Relaxed structures: Fm-3m Al(100) on R-3 Mo3Te4(10-11)

13 cells of Al(100) on 2 of Mo3Te4(10-11), with [05-1] along [10-1-2]; the film is strained by +1.3% and −3.0% in the plane and +1.2% along its normal. The learned potential PET-MAD placed the film on the substrate, for up to three pairs of terminations. DFT then relaxed up to 6 Å on each side of the interface, with the rest of the substrate held and the rest of the film rigid, and the same atoms of each slab alone.

The interface (Al78Mo24Te32), relaxed in r2SCAN+rVV10:
134
Lattice="6.804 7.1072 0 -7.424 7.1072 0 0 0 38.4" pbc="T T F"
Te 1.166 3.732 6.945
Te 0.857 10.839 6.945
Te -2.287 5.024 7.621
Te -2.597 12.132 7.621
Te -5.303 7.386 7.917
Te 1.811 7.386 7.917
Mo -3.949 9.795 7.951
Mo 3.165 9.795 7.951
Te -1.713 8.436 8.784
Te 5.401 8.436 8.784
Mo -4.618 4.835 9.1
Mo 2.496 4.835 9.1
Mo 1.144 2.504 9.39
Mo 0.835 9.611 9.39
Mo -2.385 3.69 10.013
Mo -2.696 10.797 10.013
Mo -4.072 8.406 10.261
Mo 3.042 8.406 10.261
Te 0.175 4.846 10.558
Te -0.135 11.954 10.558
Te -3.387 5.874 11.404
Te 3.727 5.874 11.404
Mo 2.414 3.473 11.51
Mo 2.104 10.58 11.51
Te 1.057 1.104 11.733
Te 0.747 8.211 11.733
Te -2.3 2.337 12.39
Te -2.61 9.444 12.39
Te 1.37 4.123 14.065
Te 1.06 11.23 14.065
Te -2.016 5.367 14.674
Te -2.27 12.482 14.663
Mo -3.634 10.087 14.956
Mo 3.468 10.104 14.977
Te -4.969 7.68 15.053
Te 2.155 7.734 15.076
Te -1.069 1.659 15.819
Te -1.355 8.783 15.847
Mo 2.857 5.168 16.13
Mo -4.275 5.159 16.247
Mo 1.493 2.778 16.41
Mo 1.213 9.932 16.501
Mo -2.045 4.011 17.046
Mo -2.323 11.138 17.012
Mo -3.686 8.754 17.291
Mo 3.456 8.778 17.346
Te 0.49 5.213 17.446
Te 0.252 12.245 17.765
Te -2.862 6.235 18.441
Te 4.16 6.209 18.433
Mo 2.71 3.858 18.563
Te -5.926 8.495 18.843
Te 1.152 8.465 18.841
Mo 2.531 10.946 18.826
Te -1.688 2.628 19.352
Te -2.293 9.895 19.366
Al 0.523 4.5 20.068
Al 0.613 12.126 20.721
Al -3.612 5.641 21.171
Al 0.442 0.474 21.423
Al 2.721 3.976 21.37
Al -0.881 6.156 21.45
Al 1.861 6.735 21.367
Al 4.56 7.235 21.362
Al -4.248 8.286 21.445
Al 1.209 9.545 21.371
Al -3.022 3.016 21.532
Al -1.973 11.752 21.506
Al -1.465 8.778 21.638
Al -1.189 1.846 23.298
Al 1.495 2.294 23.281
Al 0.838 4.962 23.268
Al -5.292 6.617 23.329
Al -1.871 4.538 23.375
Al 3.543 5.623 23.391
Al 0.244 7.734 23.429
Al 2.892 8.338 23.37
Al -3.168 9.988 23.395
Al -0.427 10.578 23.368
Al 2.19 11.129 23.447
Al -2.586 7.211 23.467
Al -1.188 13.29 23.557
Al 0.502 0.719 25.435
Al -2.897 2.873 25.409
Al -0.186 3.438 25.387
Al 2.518 3.946 25.391
Al 1.876 6.668 25.418
Al 4.584 7.275 25.435
Al -4.249 8.333 25.396
Al -1.515 8.89 25.401
Al 1.201 9.435 25.423
Al -2.186 11.619 25.448
Al -3.558 5.609 25.458
Al -0.834 6.16 25.468
Al 0.531 12.174 25.462
Al -1.202 1.779 27.446
Al 1.51 2.325 27.446
Al -1.868 4.512 27.446
Al 0.844 5.059 27.446
Al 3.556 5.606 27.446
Al -5.247 6.699 27.446
Al -2.535 7.246 27.446
Al 0.177 7.793 27.446
Al 2.89 8.339 27.446
Al -3.201 9.979 27.446
Al -0.489 10.526 27.446
Al 2.223 11.073 27.446
Al -1.155 13.26 27.446
Al 0.484 0.686 29.474
Al -2.895 2.873 29.474
Al -0.182 3.42 29.474
Al 2.53 3.966 29.474
Al -3.561 5.607 29.474
Al -0.849 6.153 29.474
Al 1.863 6.7 29.474
Al 4.576 7.247 29.474
Al -4.228 8.34 29.474
Al -1.515 8.887 29.474
Al 1.197 9.434 29.474
Al -2.182 11.62 29.474
Al 0.53 12.167 29.474
Al -1.205 1.778 31.519
Al 1.507 2.325 31.519
Al -1.871 4.511 31.519
Al 0.841 5.058 31.519
Al 3.553 5.605 31.519
Al -5.25 6.698 31.519
Al -2.538 7.245 31.519
Al 0.175 7.792 31.519
Al 2.887 8.338 31.519
Al -3.204 9.979 31.519
Al -0.492 10.525 31.519
Al 2.22 11.072 31.519
Al -1.158 13.259 31.519

The strained slab of Fm-3m Al(100) alone (Al78), relaxed in r2SCAN+rVV10:
78
Lattice="6.804 7.1072 0 -7.424 7.1072 0 0 0 24" pbc="T T F"
Al 0.503 0.703 7.007
Al -2.875 2.89 7.007
Al -0.163 3.436 7.007
Al 2.549 3.983 7.007
Al -3.542 5.623 7.007
Al -0.83 6.17 7.007
Al 1.883 6.717 7.007
Al 4.595 7.263 7.007
Al -4.208 8.357 7.007
Al -1.496 8.903 7.007
Al 1.216 9.45 7.007
Al -2.162 11.637 7.007
Al 0.55 12.184 7.007
Al -1.186 1.796 9.015
Al 1.526 2.343 9.015
Al -1.852 4.53 9.015
Al 0.86 5.077 9.015
Al 3.572 5.623 9.015
Al -5.231 6.717 9.015
Al -2.519 7.263 9.015
Al 0.193 7.81 9.015
Al 2.906 8.357 9.015
Al -3.185 9.997 9.015
Al -0.473 10.544 9.015
Al 2.239 11.09 9.015
Al -1.14 13.277 9.015
Al 0.504 0.703 11.027
Al -2.875 2.89 11.027
Al -0.163 3.437 11.027
Al 2.55 3.983 11.027
Al -3.541 5.623 11.027
Al -0.829 6.17 11.027
Al 1.883 6.717 11.027
Al 4.596 7.263 11.027
Al -4.208 8.357 11.027
Al -1.495 8.904 11.027
Al 1.217 9.45 11.027
Al -2.162 11.637 11.027
Al 0.55 12.184 11.027
Al -1.185 1.796 13.015
Al 1.527 2.343 13.015
Al -1.851 4.53 13.015
Al 0.861 5.077 13.015
Al 3.573 5.623 13.015
Al -5.23 6.717 13.015
Al -2.518 7.263 13.015
Al 0.194 7.81 13.015
Al 2.907 8.357 13.015
Al -3.184 9.997 13.015
Al -0.472 10.544 13.015
Al 2.24 11.09 13.015
Al -1.138 13.277 13.015
Al 0.501 0.704 15.043
Al -2.878 2.891 15.043
Al -0.165 3.437 15.043
Al 2.547 3.984 15.043
Al -3.544 5.624 15.043
Al -0.832 6.171 15.043
Al 1.88 6.718 15.043
Al 4.593 7.264 15.043
Al -4.211 8.358 15.043
Al -1.498 8.904 15.043
Al 1.214 9.451 15.043
Al -2.165 11.638 15.043
Al 0.547 12.185 15.043
Al -1.188 1.795 17.088
Al 1.525 2.342 17.088
Al -1.854 4.529 17.088
Al 0.858 5.076 17.088
Al 3.571 5.622 17.088
Al -5.233 6.716 17.088
Al -2.521 7.263 17.088
Al 0.192 7.809 17.088
Al 2.904 8.356 17.088
Al -3.187 9.996 17.088
Al -0.475 10.543 17.088
Al 2.238 11.089 17.088
Al -1.141 13.276 17.088
